Relaxed structures: Rh(111) on ZnWO4(010) (wolframite structure)

The metal film is strained to fit the substrate, and the learned potential PET-MAD placed it. DFT then relaxed the substrate's upper half and the film's two nearest planes, with the rest of the film rigid.

The substrate's slab alone (48 O, 12 W and 12 Zn atoms), relaxed in r2SCAN+rVV10:
72
Lattice="-4.9013 0 0 0.1142 -13.9706 0 0 0 29.5296" pbc="T T F"
O -2.002 -12.769 5.503
O -0.241 -10.504 5.5
O -2.04 -8.113 5.503
O -0.279 -5.847 5.5
O -2.078 -3.456 5.503
O -0.317 -1.19 5.5
Zn -3.553 -13.964 6.032
Zn -3.591 -9.308 6.032
Zn -3.629 -4.651 6.032
W -1.123 -11.633 6.558
W -1.161 -6.977 6.558
W -1.199 -2.32 6.558
O -4.516 -12.67 7.081
O -2.633 -10.606 7.081
O -4.554 -8.013 7.081
O -2.671 -5.949 7.081
O -4.592 -3.357 7.081
O -2.709 -1.292 7.081
O -2.045 -12.655 8.256
O -0.21 -10.627 8.253
O -2.083 -7.998 8.256
O -0.248 -5.97 8.253
O -2.121 -3.341 8.256
O -0.286 -1.313 8.253
W -3.578 -11.645 8.725
W -3.616 -6.988 8.725
W -3.654 -2.331 8.725
Zn -1.148 -9.316 9.477
Zn -1.187 -4.659 9.477
Zn -1.225 -0.002 9.477
O -4.322 -12.837 9.826
O -2.84 -10.447 9.826
O -4.36 -8.18 9.826
O -2.878 -5.79 9.826
O -4.398 -3.523 9.826
O -2.916 -1.134 9.826
O -1.871 -12.837 11.219
O -0.389 -10.447 11.219
O -1.909 -8.18 11.219
O -0.427 -5.79 11.219
O -1.947 -3.523 11.219
O -0.465 -1.134 11.219
Zn -3.599 -9.314 11.568
Zn -3.637 -4.657 11.568
Zn -3.675 -0.001 11.568
W -1.13 -11.642 12.32
W -1.168 -6.985 12.32
W -1.206 -2.328 12.32
O -4.498 -12.658 12.79
O -2.663 -10.629 12.789
O -4.536 -8.001 12.79
O -2.701 -5.973 12.789
O -4.574 -3.344 12.79
O -2.739 -1.316 12.789
O -2.073 -12.677 13.963
O -0.19 -10.613 13.963
O -2.111 -8.02 13.963
O -0.228 -5.957 13.963
O -2.149 -3.364 13.963
O -0.266 -1.3 13.963
W -3.583 -11.647 14.486
W -3.621 -6.99 14.486
W -3.659 -2.333 14.486
Zn -1.151 -9.318 15.011
Zn -1.19 -4.661 15.011
Zn -1.228 -0.004 15.011
O -4.463 -12.779 15.541
O -2.702 -10.513 15.54
O -4.501 -8.122 15.541
O -2.74 -5.856 15.54
O -4.539 -3.465 15.541
O -2.778 -1.2 15.54

The strained film alone (40 Rh atoms), relaxed in r2SCAN+rVV10:
40
Lattice="-4.9013 0 0 0.1142 -13.9706 0 0 0 29.5296" pbc="T T F"
Rh -4.197 -12.816 18.039
Rh -1.758 -11.419 18.039
Rh -4.22 -10.021 18.039
Rh -1.781 -8.624 18.039
Rh -4.243 -7.227 18.039
Rh -1.804 -5.83 18.039
Rh -4.266 -4.433 18.039
Rh -1.826 -3.036 18.039
Rh -4.288 -1.639 18.039
Rh -1.849 -0.242 18.039
Rh -0.919 -12.81 20.125
Rh -3.381 -11.413 20.125
Rh -0.942 -10.016 20.125
Rh -3.404 -8.619 20.125
Rh -0.965 -7.222 20.125
Rh -3.427 -5.825 20.125
Rh -0.987 -4.428 20.125
Rh -3.45 -3.031 20.125
Rh -1.01 -1.634 20.125
Rh -3.472 -0.236 20.125
Rh -2.547 -12.805 22.198
Rh -0.108 -11.407 22.198
Rh -2.57 -10.01 22.198
Rh -0.13 -8.613 22.198
Rh -2.592 -7.216 22.198
Rh -0.153 -5.819 22.198
Rh -2.615 -4.422 22.198
Rh -0.176 -3.025 22.198
Rh -2.638 -1.628 22.198
Rh -0.199 -0.231 22.198
Rh -4.181 -12.805 24.385
Rh -1.741 -11.408 24.385
Rh -4.203 -10.01 24.385
Rh -1.764 -8.613 24.385
Rh -4.226 -7.216 24.385
Rh -1.787 -5.819 24.385
Rh -4.249 -4.422 24.385
Rh -1.81 -3.025 24.385
Rh -4.272 -1.628 24.385
Rh -1.833 -0.231 24.385
